Relaxed structures from a DFT study of an adlayer of CH3O on Sc/Si-terminated ScSi(010) (axes c < a < b)

They can include metastable forms and reference structures, such as a clean host or a free molecule. Learned potentials proposed many of the starting structures, and made any amorphous part.

A slab (C8H24O8Sc32Si32), relaxed in rev-vdW-DF2 with the first 32 atoms held:
104
Lattice="10.8048 0 0 -0.896 10.7675 0 0 0 25" pbc="T T F"
Sc 0.619 0.673 6
Sc 6.022 0.673 6
Sc 3.096 3.365 6
Sc 8.499 3.365 6
Sc 0.171 6.057 6
Sc 5.574 6.057 6
Sc 2.648 8.749 6
Sc 8.051 8.749 6
Si 3.321 0.673 6.562
Si 8.723 0.673 6.562
Si 0.395 3.365 6.562
Si 5.798 3.365 6.562
Si 2.873 6.057 6.562
Si 8.275 6.057 6.562
Si -0.053 8.749 6.562
Si 5.35 8.749 6.562
Si 4.559 2.019 8.182
Si 9.961 2.019 8.182
Si 1.634 4.711 8.182
Si 7.036 4.711 8.182
Si 4.111 7.403 8.182
Si 9.514 7.403 8.182
Si 1.186 10.095 8.182
Si 6.588 10.095 8.182
Sc 1.858 2.019 8.744
Sc 7.26 2.019 8.744
Sc 4.335 4.711 8.744
Sc 9.738 4.711 8.744
Sc 1.41 7.403 8.744
Sc 6.812 7.403 8.744
Sc 3.887 10.095 8.744
Sc 9.289 10.095 8.744
Sc 4.549 2.02 10.941
Sc 9.517 7.395 10.94
Sc 9.957 2.015 10.982
Sc 1.656 4.731 10.975
Sc 7.063 4.692 10.954
Sc 4.115 7.408 10.969
Sc 1.166 10.12 10.95
Sc 6.571 10.071 10.961
Si 1.836 2.034 11.521
Si 7.267 2.006 11.506
Si 4.358 4.717 11.479
Si 9.759 4.693 11.535
Si 1.414 7.426 11.457
Si 6.815 7.378 11.453
Si 3.864 10.097 11.46
Si 9.284 10.101 11.512
Si 5.971 0.663 13.032
Si 3.147 3.365 13.045
Si 5.619 6.042 13.048
Si 0.194 6.122 13.043
Si 8.051 8.687 13.024
Si 2.608 8.789 13.032
Si 0.551 0.726 13.127
Si 8.543 3.299 13.12
Sc 8.52 0.458 13.935
Sc 3.3 0.684 13.883
Sc 5.836 3.355 13.871
Sc 8.315 6.019 13.875
Sc -0.078 8.8 13.882
Sc 2.96 6.143 14.034
Sc 5.313 8.714 14.027
Sc 0.597 3.621 14.219
O 4.149 7.415 15.326
O 6.471 9.983 15.314
O 1.862 4.973 15.378
O 3.645 0.756 15.723
O -0.207 2.746 15.738
O 5.971 3.613 15.715
O 8.652 6.097 15.707
O 0.02 9.043 15.737
H 10.028 0.76 15.784
H 8.667 2.005 15.845
H 3.005 8.976 16.145
C 9.722 1.776 16.166
H 8.162 9.088 16.196
H 2.917 3.391 16.262
C 3.454 8.008 16.43
C 7.1 9.309 16.411
C 2.491 4.378 16.518
H 6.606 8.34 16.619
H 2.637 7.349 16.777
H 5.366 0.859 16.86
H 3.313 5.017 16.887
C 9.302 6.098 16.944
H -0.515 6.585 16.862
C 4.266 0.878 16.968
C 6.242 4.075 17.003
H 6.228 5.18 17.033
C 0.162 9.517 17.043
H 0.505 10.568 17.043
H 9.693 1.68 17.268
H 7.241 3.741 17.339
H 1.746 4.247 17.322
H 9.455 5.063 17.303
H 4.151 8.164 17.272
H 7.028 9.932 17.32
H 3.985 1.829 17.457
H 3.964 0.052 17.64
H 0.9 8.914 17.604
H 10.007 9.459 17.59
H 5.492 3.693 17.721
H 8.705 6.644 17.699

A slab (C9H27O9Sc32Si32), relaxed in rev-vdW-DF2 with the first 32 atoms held:
109
Lattice="10.8048 0 0 -0.896 10.7675 0 0 0 25" pbc="T T F"
Sc 0.619 0.673 6
Sc 6.022 0.673 6
Sc 3.096 3.365 6
Sc 8.499 3.365 6
Sc 0.171 6.057 6
Sc 5.574 6.057 6
Sc 2.648 8.749 6
Sc 8.051 8.749 6
Si 3.321 0.673 6.562
Si 8.723 0.673 6.562
Si 0.395 3.365 6.562
Si 5.798 3.365 6.562
Si 2.873 6.057 6.562
Si 8.275 6.057 6.562
Si -0.053 8.749 6.562
Si 5.35 8.749 6.562
Si 4.559 2.019 8.182
Si 9.961 2.019 8.182
Si 1.634 4.711 8.182
Si 7.036 4.711 8.182
Si 4.111 7.403 8.182
Si 9.514 7.403 8.182
Si 1.186 10.095 8.182
Si 6.588 10.095 8.182
Sc 1.858 2.019 8.744
Sc 7.26 2.019 8.744
Sc 4.335 4.711 8.744
Sc 9.738 4.711 8.744
Sc 1.41 7.403 8.744
Sc 6.812 7.403 8.744
Sc 3.887 10.095 8.744
Sc 9.289 10.095 8.744
Sc 9.934 1.989 10.946
Sc 4.568 2.072 10.921
Sc 7.004 4.718 10.947
Sc 1.2 10.069 10.927
Sc 1.627 4.727 10.983
Sc 4.122 7.425 10.982
Sc 9.556 7.389 10.984
Sc 6.628 10.119 10.979
Si 1.886 2.043 11.445
Si 9.31 10.057 11.444
Si 3.926 10.162 11.421
Si 7.239 2.041 11.45
Si 4.31 4.737 11.546
Si 9.729 4.7 11.51
Si 6.822 7.416 11.514
Si 1.423 7.383 11.574
Si 0.663 0.654 12.904
Si 2.742 8.851 12.948
Si 6.02 0.711 13.036
Si 8.455 3.329 13.042
Si 8.166 8.685 13.046
Si 3.004 3.386 13.1
Si 0.169 5.964 13.13
Si 5.565 6.109 13.103
Sc 3.304 0.709 13.711
Sc 0.257 3.178 13.813
Sc 5.757 3.383 13.875
Sc 8.294 6.021 13.896
Sc 5.528 8.919 13.997
Sc 9.149 0.359 14.468
Sc 0.324 9.186 14.47
Sc 3.032 6.739 14.724
O 10.096 2.088 15.373
O 6.62 10.188 15.418
O 1.59 10.645 15.414
O 1.323 7.713 15.542
O 4.484 7.962 15.577
O 9.58 9.947 15.642
O 5.714 3.302 15.756
O 8.293 6.083 15.784
O 2.924 5.284 15.926
H 6.015 0.726 16.057
H 8.355 2.978 16.138
H 2.959 3.244 16.236
H 1.344 4.008 16.343
H 0.262 6.093 16.31
C 9.428 2.857 16.373
H 9.851 3.876 16.439
C 6.824 0.092 16.465
H 5.512 6.377 16.472
H 3.069 9.643 16.505
C 2.425 4.156 16.563
C 0.63 7.085 16.619
C 2.296 10.417 16.632
C 5.252 7.43 16.662
H 6.189 8 16.778
H -0.249 7.682 16.914
H 3.668 0.588 16.971
H 7.504 0.751 17.037
C 9.671 10.358 17
H 0.373 0.505 17.09
C 5.643 3.356 17.143
C 8.273 6.153 17.17
H 5.494 10.132 17.172
H 9.544 2.379 17.364
H 1.602 10.092 17.426
H 8.664 10.555 17.409
H 5.133 4.278 17.48
H 1.297 6.974 17.491
H 8.286 7.205 17.52
H 5.078 2.494 17.553
H 6.652 3.338 17.598
H 9.151 5.645 17.618
H 7.369 5.672 17.587
H 4.671 7.495 17.6
H -0.683 9.563 17.62
H 2.516 4.24 17.664

A slab (C9H27O9Sc32Si32), relaxed in rev-vdW-DF2 with the first 32 atoms held:
109
Lattice="10.8048 0 0 -0.896 10.7675 0 0 0 25" pbc="T T F"
Sc 0.619 0.673 6
Sc 6.022 0.673 6
Sc 3.096 3.365 6
Sc 8.499 3.365 6
Sc 0.171 6.057 6
Sc 5.574 6.057 6
Sc 2.648 8.749 6
Sc 8.051 8.749 6
Si 3.321 0.673 6.562
Si 8.723 0.673 6.562
Si 0.395 3.365 6.562
Si 5.798 3.365 6.562
Si 2.873 6.057 6.562
Si 8.275 6.057 6.562
Si -0.053 8.749 6.562
Si 5.35 8.749 6.562
Si 4.559 2.019 8.182
Si 9.961 2.019 8.182
Si 1.634 4.711 8.182
Si 7.036 4.711 8.182
Si 4.111 7.403 8.182
Si 9.514 7.403 8.182
Si 1.186 10.095 8.182
Si 6.588 10.095 8.182
Sc 1.858 2.019 8.744
Sc 7.26 2.019 8.744
Sc 4.335 4.711 8.744
Sc 9.738 4.711 8.744
Sc 1.41 7.403 8.744
Sc 6.812 7.403 8.744
Sc 3.887 10.095 8.744
Sc 9.289 10.095 8.744
Sc 9.934 1.988 10.946
Sc 4.568 2.07 10.921
Sc 7.004 4.717 10.947
Sc 1.2 10.068 10.927
Sc 1.627 4.725 10.983
Sc 4.122 7.424 10.982
Sc 9.557 7.387 10.983
Sc 6.629 10.117 10.979
Si 1.886 2.042 11.444
Si 9.311 10.055 11.444
Si 3.927 10.16 11.421
Si 7.239 2.039 11.45
Si 4.31 4.736 11.546
Si 9.729 4.698 11.511
Si 6.822 7.414 11.513
Si 1.423 7.381 11.574
Si 0.663 0.652 12.905
Si 2.744 8.85 12.948
Si 6.021 0.709 13.037
Si 8.455 3.327 13.042
Si 8.168 8.682 13.045
Si 3.003 3.385 13.099
Si 0.17 5.961 13.13
Si 5.566 6.108 13.102
Sc 3.305 0.708 13.709
Sc 0.255 3.174 13.816
Sc 5.756 3.381 13.875
Sc 8.296 6.017 13.896
Sc 5.53 8.917 13.997
Sc 9.152 0.352 14.47
Sc 0.328 9.182 14.469
Sc 3.035 6.738 14.723
O 10.089 2.084 15.378
O 6.623 10.181 15.42
O 1.592 10.644 15.411
O 1.326 7.71 15.544
O 4.489 7.957 15.579
O 9.583 9.938 15.641
O 5.708 3.3 15.756
O 8.294 6.072 15.784
O 2.926 5.279 15.922
H 6.047 0.75 16.059
H 8.356 3.007 16.121
H 2.96 3.239 16.237
H 1.339 3.996 16.29
H 0.264 6.082 16.296
C 9.414 2.831 16.389
C 6.827 0.083 16.468
H 9.877 3.825 16.522
C 2.413 4.151 16.544
H 5.527 6.37 16.457
H 3.049 9.619 16.511
C 0.629 7.073 16.614
C 2.309 10.428 16.625
C 5.259 7.419 16.659
H 6.191 7.994 16.782
H 3.725 0.588 16.925
H -0.253 7.666 16.908
C 9.68 10.336 17.003
H 0.349 0.504 17.095
H 7.517 0.706 17.069
C 5.632 3.355 17.143
C 8.275 6.136 17.171
H 5.461 10.122 17.15
H 9.471 2.303 17.359
H 1.615 10.159 17.44
H 8.672 10.489 17.428
H 5.12 4.276 17.477
H 1.292 6.958 17.487
H 8.283 7.187 17.525
H 5.067 2.492 17.551
H 6.64 3.337 17.601
H 2.466 4.237 17.647
H 7.373 5.649 17.585
H 9.155 5.631 17.616
H 4.676 7.47 17.596
H -0.634 9.553 17.606

A slab (C9H27O9Sc32Si32), relaxed in rev-vdW-DF2 with the first 32 atoms held:
109
Lattice="10.8048 0 0 -0.896 10.7675 0 0 0 25" pbc="T T F"
Sc 0.619 0.673 6
Sc 6.022 0.673 6
Sc 3.096 3.365 6
Sc 8.499 3.365 6
Sc 0.171 6.057 6
Sc 5.574 6.057 6
Sc 2.648 8.749 6
Sc 8.051 8.749 6
Si 3.321 0.673 6.562
Si 8.723 0.673 6.562
Si 0.395 3.365 6.562
Si 5.798 3.365 6.562
Si 2.873 6.057 6.562
Si 8.275 6.057 6.562
Si -0.053 8.749 6.562
Si 5.35 8.749 6.562
Si 4.559 2.019 8.182
Si 9.961 2.019 8.182
Si 1.634 4.711 8.182
Si 7.036 4.711 8.182
Si 4.111 7.403 8.182
Si 9.514 7.403 8.182
Si 1.186 10.095 8.182
Si 6.588 10.095 8.182
Sc 1.858 2.019 8.744
Sc 7.26 2.019 8.744
Sc 4.335 4.711 8.744
Sc 9.738 4.711 8.744
Sc 1.41 7.403 8.744
Sc 6.812 7.403 8.744
Sc 3.887 10.095 8.744
Sc 9.289 10.095 8.744
Sc 1.639 4.743 10.943
Sc 4.059 7.388 10.929
Sc 6.605 10.083 10.921
Sc 4.59 2.03 10.968
Sc 9.987 1.993 10.955
Sc 7.026 4.674 10.979
Sc 9.483 7.401 10.985
Sc 1.174 10.106 10.988
Si 6.746 7.363 11.414
Si 1.868 2.035 11.512
Si 7.308 1.992 11.489
Si 4.322 4.717 11.45
Si 9.751 4.717 11.466
Si 1.38 7.431 11.526
Si 3.877 10.067 11.473
Si 9.29 10.09 11.584
Si 6.079 0.592 12.976
Si 8.612 3.34 13.007
Si 5.543 6.046 13.024
Si 7.891 8.663 12.973
Si 0.707 0.675 13.128
Si 3.145 3.396 13.05
Si 0.118 6.069 13.081
Si 2.6 8.828 13.093
Sc 3.512 0.828 13.889
Sc 0.462 3.359 13.881
Sc 2.84 6.087 13.862
Sc 5.268 8.72 13.866
Sc 8.722 0.604 14.046
Sc 8.147 5.924 14.007
Sc 6.217 2.941 14.477
Sc -0.711 8.674 14.643
O 4.601 1.915 15.397
O 7.01 4.694 15.396
O 7.645 1.75 15.471
O 9.117 7.055 15.536
O 8.777 10.172 15.462
O 2.834 6.177 15.732
O 5.272 8.978 15.732
O 0.482 3.268 15.765
H 2.506 10.069 15.81
O 0.664 9.147 15.887
H 1.952 0.412 15.979
H 5.229 5.478 16.186
H 3.446 3.428 16.27
H -0.13 5.884 16.303
C 1.489 10.189 16.266
C 6.304 5.392 16.427
H 8.527 3.31 16.538
H 6.695 6.419 16.543
C 4.064 2.555 16.553
C 9.751 6.39 16.635
C 8.268 2.248 16.658
H 7.934 8.799 16.784
C 8.364 9.814 16.782
H 9.191 1.692 16.871
C 5.023 9.44 17.023
H 3.438 1.855 17.131
C 0.631 3.159 17.142
H 9.07 5.633 17.06
C 2.731 6.534 17.076
H 5.118 10.543 17.071
H 4.877 2.894 17.223
H 2.097 7.432 17.192
H 7.599 10.508 17.152
H 6.423 4.866 17.393
H 10.004 7.12 17.422
H 4.005 9.169 17.354
H 1.654 10.217 17.361
H 0.677 2.098 17.459
H 7.581 2.133 17.518
H 1.558 3.653 17.485
H 3.729 6.752 17.503
H 9.235 9.838 17.462
H -0.215 3.632 17.679
H 2.28 5.717 17.67
H 5.734 9.001 17.749

A slab (C9H27O9Sc32Si32), relaxed in rev-vdW-DF2 with the first 32 atoms held:
109
Lattice="10.8048 0 0 -0.896 10.7675 0 0 0 25" pbc="T T F"
Sc 0.619 0.673 6
Sc 6.022 0.673 6
Sc 3.096 3.365 6
Sc 8.499 3.365 6
Sc 0.171 6.057 6
Sc 5.574 6.057 6
Sc 2.648 8.749 6
Sc 8.051 8.749 6
Si 3.321 0.673 6.562
Si 8.723 0.673 6.562
Si 0.395 3.365 6.562
Si 5.798 3.365 6.562
Si 2.873 6.057 6.562
Si 8.275 6.057 6.562
Si -0.053 8.749 6.562
Si 5.35 8.749 6.562
Si 4.559 2.019 8.182
Si 9.961 2.019 8.182
Si 1.634 4.711 8.182
Si 7.036 4.711 8.182
Si 4.111 7.403 8.182
Si 9.514 7.403 8.182
Si 1.186 10.095 8.182
Si 6.588 10.095 8.182
Sc 1.858 2.019 8.744
Sc 7.26 2.019 8.744
Sc 4.335 4.711 8.744
Sc 9.738 4.711 8.744
Sc 1.41 7.403 8.744
Sc 6.812 7.403 8.744
Sc 3.887 10.095 8.744
Sc 9.289 10.095 8.744
Sc 1.639 4.743 10.943
Sc 4.059 7.388 10.93
Sc 6.605 10.083 10.921
Sc 4.59 2.031 10.968
Sc 9.988 1.993 10.954
Sc 7.026 4.675 10.98
Sc 9.483 7.401 10.985
Sc 1.175 10.106 10.988
Si 6.746 7.363 11.414
Si 1.868 2.035 11.512
Si 7.309 1.992 11.489
Si 4.322 4.718 11.451
Si 9.751 4.717 11.467
Si 1.38 7.431 11.526
Si 3.878 10.068 11.473
Si 9.29 10.09 11.584
Si 6.08 0.593 12.976
Si 8.612 3.339 13.007
Si 5.543 6.047 13.024
Si 7.892 8.663 12.973
Si 0.708 0.675 13.128
Si 3.145 3.397 13.05
Si 0.119 6.069 13.08
Si 2.601 8.828 13.093
Sc 3.512 0.828 13.889
Sc 0.462 3.36 13.881
Sc 2.841 6.087 13.863
Sc 5.268 8.722 13.868
Sc 8.723 0.603 14.047
Sc 8.148 5.924 14.007
Sc 6.221 2.938 14.481
Sc -0.709 8.673 14.641
O 4.601 1.915 15.398
O 7.012 4.692 15.397
O 7.649 1.748 15.475
O 9.117 7.056 15.536
O 8.78 10.172 15.462
O 2.841 6.183 15.733
O 5.274 8.988 15.733
O 0.485 3.275 15.764
H 2.504 10.072 15.81
O 0.665 9.146 15.886
H 1.948 0.412 15.981
H 5.231 5.472 16.191
H 3.45 3.428 16.276
H -0.117 5.905 16.309
C 1.487 10.189 16.267
C 6.307 5.389 16.43
H 8.53 3.313 16.535
H 6.695 6.418 16.544
C 4.066 2.553 16.556
C 9.752 6.392 16.635
C 8.281 2.248 16.656
H 7.932 8.805 16.786
C 8.373 9.815 16.783
H 9.212 1.699 16.856
H 9.08 5.62 17.047
C 5.033 9.466 17.02
H 3.438 1.853 17.132
C 0.64 3.181 17.142
C 2.754 6.555 17.074
H 5.144 10.567 17.058
H 4.88 2.888 17.227
H 2.096 7.435 17.191
H 7.619 10.516 17.163
H 6.43 4.864 17.395
H 9.984 7.12 17.431
H 4.011 9.213 17.354
H 1.653 10.215 17.362
H 0.715 2.124 17.467
H 7.606 2.125 17.523
H 1.554 3.702 17.478
H 3.752 6.806 17.478
H 9.25 9.827 17.457
H -0.216 3.635 17.677
H 2.337 5.732 17.686
H 5.738 9.021 17.749

A slab (C10H30O10Sc32Si32), relaxed in rev-vdW-DF2 with the first 32 atoms held:
114
Lattice="10.8048 0 0 -0.896 10.7675 0 0 0 25" pbc="T T F"
Sc 0.619 0.673 6
Sc 6.022 0.673 6
Sc 3.096 3.365 6
Sc 8.499 3.365 6
Sc 0.171 6.057 6
Sc 5.574 6.057 6
Sc 2.648 8.749 6
Sc 8.051 8.749 6
Si 3.321 0.673 6.562
Si 8.723 0.673 6.562
Si 0.395 3.365 6.562
Si 5.798 3.365 6.562
Si 2.873 6.057 6.562
Si 8.275 6.057 6.562
Si -0.053 8.749 6.562
Si 5.35 8.749 6.562
Si 4.559 2.019 8.182
Si 9.961 2.019 8.182
Si 1.634 4.711 8.182
Si 7.036 4.711 8.182
Si 4.111 7.403 8.182
Si 9.514 7.403 8.182
Si 1.186 10.095 8.182
Si 6.588 10.095 8.182
Sc 1.858 2.019 8.744
Sc 7.26 2.019 8.744
Sc 4.335 4.711 8.744
Sc 9.738 4.711 8.744
Sc 1.41 7.403 8.744
Sc 6.812 7.403 8.744
Sc 3.887 10.095 8.744
Sc 9.289 10.095 8.744
Sc 4.577 2.058 10.927
Sc 6.991 4.703 10.934
Sc 9.536 7.391 10.941
Sc 1.206 10.08 10.937
Sc 9.966 1.999 10.98
Sc 1.617 4.715 10.998
Sc 4.105 7.418 10.976
Sc 6.631 10.104 10.971
Si 7.261 2.033 11.44
Si 1.899 2.03 11.455
Si 4.303 4.727 11.527
Si 9.704 4.716 11.476
Si 6.796 7.38 11.467
Si 3.918 10.139 11.463
Si 9.331 10.069 11.523
Si 1.406 7.397 11.558
Si 0.742 0.678 12.998
Si 6.054 0.713 13.019
Si 8.474 3.35 13.013
Si 8.091 8.617 12.988
Si 2.725 8.822 13.007
Si 3.027 3.391 13.096
Si 0.156 5.957 13.081
Si 5.516 6.114 13.096
Sc 5.76 3.399 13.846
Sc 3.384 0.7 13.881
Sc 8.251 5.987 13.873
Sc 0.034 8.745 14.026
Sc 5.502 8.914 13.982
Sc 0.263 3.208 14.155
Sc 9.1 0.27 14.398
Sc 3.026 6.812 15.027
O 9.718 1.896 15.421
O 9.621 9.787 15.369
O 6.635 10.127 15.395
O 1.187 7.748 15.463
O 4.574 8.036 15.632
O 3.299 0.399 15.733
O 5.68 3.315 15.712
O 0.95 3.784 15.829
O 8.209 5.957 15.752
H 8.074 2.973 16.129
H 6.475 0.996 16.162
H 0.448 5.979 16.323
H 10.1 7.335 16.254
C 0.352 7.072 16.424
C 9.039 2.568 16.481
H 6.472 8.011 16.494
C 5.924 10.76 16.462
H 5.584 6.466 16.579
C 5.478 7.558 16.64
O 3.078 5.939 16.692
H 5.04 10.163 16.728
H 9.655 3.402 16.843
C 9.641 9.913 16.788
C 1.444 3.205 17.003
C 2.376 10.698 17.044
H 10.479 0.209 17.073
H 1.198 2.127 17.056
H 2.539 3.313 17.054
C 5.377 3.258 17.071
C 8.22 5.824 17.136
H 2.389 9.591 17.066
H 8.782 9.372 17.227
H -0.235 9.499 17.204
H 8.857 1.877 17.323
H 4.578 2.52 17.262
H 7.467 0.077 17.353
H 5.028 4.24 17.431
H 0.636 7.383 17.442
H 7.451 5.105 17.472
H 9.201 5.461 17.497
H 2.366 0.28 17.573
H 4.147 0.294 17.616
H 8.02 6.792 17.635
H 5.103 7.836 17.638
H 6.266 2.963 17.664
H 1.008 3.695 17.898
C 2.993 6.066 18.08
H 2.937 7.129 18.389
H 2.095 5.555 18.472
H 3.875 5.622 18.579

A slab (C10H30O10Sc32Si32), relaxed in rev-vdW-DF2 with the first 32 atoms held:
114
Lattice="10.8048 0 0 -0.896 10.7675 0 0 0 25" pbc="T T F"
Sc 0.619 0.673 6
Sc 6.022 0.673 6
Sc 3.096 3.365 6
Sc 8.499 3.365 6
Sc 0.171 6.057 6
Sc 5.574 6.057 6
Sc 2.648 8.749 6
Sc 8.051 8.749 6
Si 3.321 0.673 6.562
Si 8.723 0.673 6.562
Si 0.395 3.365 6.562
Si 5.798 3.365 6.562
Si 2.873 6.057 6.562
Si 8.275 6.057 6.562
Si -0.053 8.749 6.562
Si 5.35 8.749 6.562
Si 4.559 2.019 8.182
Si 9.961 2.019 8.182
Si 1.634 4.711 8.182
Si 7.036 4.711 8.182
Si 4.111 7.403 8.182
Si 9.514 7.403 8.182
Si 1.186 10.095 8.182
Si 6.588 10.095 8.182
Sc 1.858 2.019 8.744
Sc 7.26 2.019 8.744
Sc 4.335 4.711 8.744
Sc 9.738 4.711 8.744
Sc 1.41 7.403 8.744
Sc 6.812 7.403 8.744
Sc 3.887 10.095 8.744
Sc 9.289 10.095 8.744
Sc 4.125 7.4 10.949
Sc 4.542 1.989 10.981
Sc 9.972 2.052 10.978
Sc 1.593 4.731 10.974
Sc 7.03 4.673 10.971
Sc 9.5 7.412 10.955
Sc 6.599 10.046 10.952
Sc 1.214 10.148 10.959
Si 4.281 4.662 11.411
Si 1.436 7.452 11.429
Si 3.916 10.084 11.443
Si 1.84 2.039 11.488
Si 7.26 1.975 11.527
Si 9.717 4.74 11.533
Si 6.82 7.376 11.537
Si 9.309 10.114 11.511
Si 5.491 5.93 12.939
Si 3.009 3.435 13.048
Si 0.161 6.235 12.966
Si 2.652 8.81 13.017
Si 6.062 0.509 13.085
Si 0.612 0.739 13.093
Si 8.512 3.317 13.056
Si 8.096 8.739 13.065
Sc 8.725 0.641 13.897
Sc 5.761 3.271 13.937
Sc -0.04 8.839 13.902
Sc 2.829 6.158 13.967
Sc 5.371 8.324 14.114
Sc 3.467 0.799 14.193
Sc 7.825 5.857 14.444
Sc 0.346 4.014 14.705
O 4.767 2.112 15.339
O 3.974 7.288 15.331
O 9.545 5.25 15.418
O 6.707 4.409 15.464
O 6.783 7.367 15.486
O 1.798 5.271 15.572
O 8.279 0.485 15.723
O 2.795 0.157 15.832
O -0.412 8.725 15.75
H 2.314 8.288 16.129
O 0.23 2.851 16.167
H 3.832 9.196 16.187
H 3.011 2.778 16.264
H 8.205 3.207 16.289
C 3.401 8.175 16.28
C 4.104 2.767 16.415
H 4.448 3.813 16.502
C 7.259 3.696 16.574
H -0.247 6.579 16.641
H 6.466 0.386 16.709
C 9.812 5.777 16.718
H 8.564 8.756 16.702
C 6.358 7.13 16.829
C 7.555 0.281 16.894
H 6.557 2.922 16.911
C 2.17 5.314 16.943
H 5.655 6.283 16.876
C 9.621 9.018 16.877
H 3.258 5.451 17.045
H 9.664 10.093 17.115
H 8.899 6.203 17.163
H 5.869 8.025 17.244
C 1.812 10.707 17.204
H 10.447 1.207 17.253
H 3.593 7.819 17.307
H 6.851 10.042 17.311
H 4.319 2.249 17.366
C -0.119 2.274 17.386
H 7.444 4.385 17.416
H 10.175 4.981 17.387
H 1.28 9.764 17.419
H 1.88 4.38 17.45
H 1.673 6.156 17.453
H 7.224 6.914 17.477
H 2.16 0.758 17.702
H 7.837 1.016 17.674
H 2.817 10.648 17.67
H 9.793 2.764 17.823
H 9.982 8.461 17.766
H 0.705 2.362 18.12

A slab (C10H30O10Sc32Si32), relaxed in rev-vdW-DF2 with the first 32 atoms held:
114
Lattice="10.8048 0 0 -0.896 10.7675 0 0 0 25" pbc="T T F"
Sc 0.619 0.673 6
Sc 6.022 0.673 6
Sc 3.096 3.365 6
Sc 8.499 3.365 6
Sc 0.171 6.057 6
Sc 5.574 6.057 6
Sc 2.648 8.749 6
Sc 8.051 8.749 6
Si 3.321 0.673 6.562
Si 8.723 0.673 6.562
Si 0.395 3.365 6.562
Si 5.798 3.365 6.562
Si 2.873 6.057 6.562
Si 8.275 6.057 6.562
Si -0.053 8.749 6.562
Si 5.35 8.749 6.562
Si 4.559 2.019 8.182
Si 9.961 2.019 8.182
Si 1.634 4.711 8.182
Si 7.036 4.711 8.182
Si 4.111 7.403 8.182
Si 9.514 7.403 8.182
Si 1.186 10.095 8.182
Si 6.588 10.095 8.182
Sc 1.858 2.019 8.744
Sc 7.26 2.019 8.744
Sc 4.335 4.711 8.744
Sc 9.738 4.711 8.744
Sc 1.41 7.403 8.744
Sc 6.812 7.403 8.744
Sc 3.887 10.095 8.744
Sc 9.289 10.095 8.744
Sc 4.557 2.062 10.936
Sc 7.033 4.696 10.934
Sc 9.93 1.98 10.958
Sc 1.636 4.739 10.986
Sc 4.106 7.437 10.976
Sc 9.553 7.367 10.989
Sc 1.196 10.078 10.955
Sc 6.593 10.102 10.986
Si 4.353 4.749 11.417
Si 9.282 10.031 11.435
Si 3.901 10.153 11.419
Si 7.229 2.014 11.499
Si 1.887 2.063 11.529
Si 9.74 4.677 11.488
Si 6.809 7.389 11.477
Si 1.416 7.389 11.614
Si 0.612 0.614 12.895
Si 8.487 3.332 13.035
Si 3.122 3.569 13.037
Si 8.106 8.635 13.012
Si 2.742 8.87 12.991
Si 5.919 0.701 13.075
Si 0.152 5.909 13.133
Si 5.55 6.07 13.055
Sc 5.772 3.375 13.877
Sc 8.268 5.997 13.887
Sc 3.055 0.894 14.017
Sc 0.357 3.049 14.002
Sc 5.479 8.854 13.984
Sc 9.01 0.331 14.384
Sc 0.268 9.06 14.398
Sc 3.039 6.548 14.71
O 1.919 2.317 15.206
O 9.854 1.95 15.397
O 1.285 7.55 15.386
O 6.568 10.103 15.406
O 4.499 7.84 15.537
O 9.456 9.841 15.466
O 1.51 10.353 15.498
O 5.77 3.213 15.755
O 8.239 6.014 15.779
H 6.033 0.673 16.123
H 8.258 3.117 16.087
C 9.299 2.85 16.341
O 2.983 5.47 16.274
H 0.365 5.927 16.317
H -0.594 7.41 16.286
H 9.868 3.803 16.364
C 0.436 7.025 16.4
H 5.534 6.274 16.457
H 6.325 7.869 16.539
H 2.963 9.226 16.486
C 5.912 10.745 16.492
C 1.797 2.291 16.619
C 5.351 7.353 16.575
C 2.283 10.077 16.656
H 3.784 0.192 16.936
C 9.35 9.915 16.879
H 1.336 1.349 16.959
H 1.179 3.133 16.974
H 7.527 0.559 17.099
H 2.788 2.403 17.089
C 5.69 3.184 17.142
H 10.096 0.192 17.204
C 8.245 5.952 17.166
H 8.495 9.306 17.227
H 5.441 9.999 17.154
H 9.343 2.422 17.361
H 0.814 7.296 17.4
H -0.539 9.543 17.369
H 4.888 2.505 17.49
H 5.474 4.189 17.547
H 7.437 5.3 17.544
H 1.626 9.851 17.517
H 6.638 2.834 17.597
H 9.201 5.549 17.555
H 8.106 6.954 17.618
H 4.888 7.537 17.561
C 2.839 5.429 17.661
H 1.846 5.04 17.955
H 3.596 4.77 18.124
H 2.946 6.433 18.119
